Relaxed structures: Pbam PbZrO3(001) on I4mm Pb2ZrTiO6(110) [perovskite (100)]

1 cell of PbZrO3(001) on 2 of Pb2ZrTiO6(110), with [100] along [1-11]; the film is strained by −0.5% and −3.5% in the plane and +1.7% along its normal. The learned potential PET-MAD placed the film on the substrate, for up to three pairs of terminations. DFT then relaxed up to 6 Å on each side of the interface, with the rest of the substrate held and the rest of the film rigid, and the same atoms of each slab alone.

The strained slab of Pbam PbZrO3(001) alone (72 O, 24 Pb and 24 Zr atoms), relaxed in r2SCAN+rVV10:
120
Lattice="5.7721 0 0 -0.3536 11.5387 0 0 0 38.4" pbc="T T F"
Pb 1.965 1.091 7.516
Pb 4.774 4.152 7.46
Pb 1.137 6.913 7.452
Pb 3.953 9.971 7.519
O 4.17 0.7 7.682
O 1.183 4.66 7.69
O 4.728 6.408 7.689
O 1.745 10.361 7.683
O 5.508 2.962 9.317
O 0.415 8.09 9.32
O 2.652 2.351 9.39
O 3.268 8.715 9.396
Zr 4.531 1.202 9.676
Zr 1.536 4.085 9.678
Zr 4.378 6.978 9.677
Zr 1.38 9.859 9.675
O -0.114 11.291 9.701
O 2.959 5.53 9.822
O 0.069 5.528 10.24
O 2.774 11.303 10.233
Pb 1.853 1.173 11.772
O 4.494 1.582 11.75
O 1.414 3.686 11.753
Pb 4.635 4.144 11.778
Pb 1.276 6.919 11.776
O 4.506 7.378 11.754
O 1.418 9.478 11.75
Pb 4.061 9.889 11.77
O 0.069 5.528 13.441
O 2.775 11.305 13.387
O 2.955 5.534 13.614
O -0.114 11.291 13.685
Zr 4.562 1.193 13.83
Zr 1.579 4.077 13.829
Zr 4.337 6.985 13.83
Zr 1.353 9.868 13.829
O 2.857 2.496 14.066
O 3.063 8.571 14.067
O -0.045 2.797 14.153
O 0.194 8.258 14.153
O 4.236 0.85 15.919
Pb 1.83 1.236 15.917
Pb 4.632 4.058 15.918
O 1.3 4.45 15.92
O 4.614 6.611 15.92
Pb 1.286 7.005 15.919
Pb 4.087 9.827 15.918
O 1.679 10.213 15.919
O -0.052 2.804 17.692
O 0.196 8.256 17.69
O 2.852 2.491 17.772
O 3.064 8.571 17.771
Zr 4.562 1.192 18.008
Zr 1.58 4.078 18.006
Zr 4.337 6.985 18.008
Zr 1.355 9.868 18.009
O 2.959 5.531 18.231
O -0.112 11.294 18.151
O 0.073 5.531 18.399
O 2.775 11.304 18.454
Pb 1.877 1.188 20.084
O 4.457 1.571 20.085
O 1.405 3.72 20.085
Pb 4.654 4.135 20.083
Pb 1.261 6.922 20.085
O 4.513 7.347 20.086
O 1.454 9.487 20.085
Pb 4.042 9.88 20.087
O 2.775 11.305 21.72
O 0.069 5.528 21.773
O 2.955 5.534 21.947
O -0.114 11.291 22.017
Zr 4.562 1.193 22.162
Zr 1.579 4.077 22.162
Zr 4.337 6.985 22.162
Zr 1.353 9.868 22.161
O 2.857 2.496 22.398
O 3.063 8.571 22.399
O -0.045 2.797 22.486
O 0.194 8.258 22.485
Pb 1.83 1.236 24.25
Pb 4.087 9.827 24.25
O 4.236 0.85 24.251
Pb 4.632 4.058 24.251
O 1.3 4.45 24.253
O 4.614 6.611 24.252
Pb 1.286 7.005 24.252
O 1.679 10.213 24.251
O -0.052 2.804 26.025
O 0.196 8.256 26.022
O 2.852 2.491 26.105
O 3.064 8.571 26.103
Zr 4.55 1.171 26.34
Zr 1.581 4.053 26.319
Zr 4.335 7.012 26.318
Zr 1.364 9.893 26.34
O -0.109 11.298 26.344
O 2.963 5.527 26.562
O 0.075 5.531 26.757
O 2.778 11.302 26.888
O 4.719 1.533 28.43
O 1.431 3.768 28.416
Pb 4.617 4.215 28.411
Pb 1.291 6.856 28.419
O 4.492 7.289 28.417
O 1.193 9.524 28.429
Pb 1.806 1.104 28.654
Pb 4.109 9.966 28.659
O 0.072 5.529 30.033
O 2.779 11.3 30.179
Zr 4.623 1.331 30.395
Zr 1.591 4.027 30.387
Zr 4.322 7.035 30.389
Zr 1.29 9.734 30.392
O -0.109 11.296 30.367
O 2.959 2.528 30.475
O 2.956 8.534 30.473
O 2.957 5.531 30.597
O 0.107 2.759 30.968
O 0.038 8.299 30.965
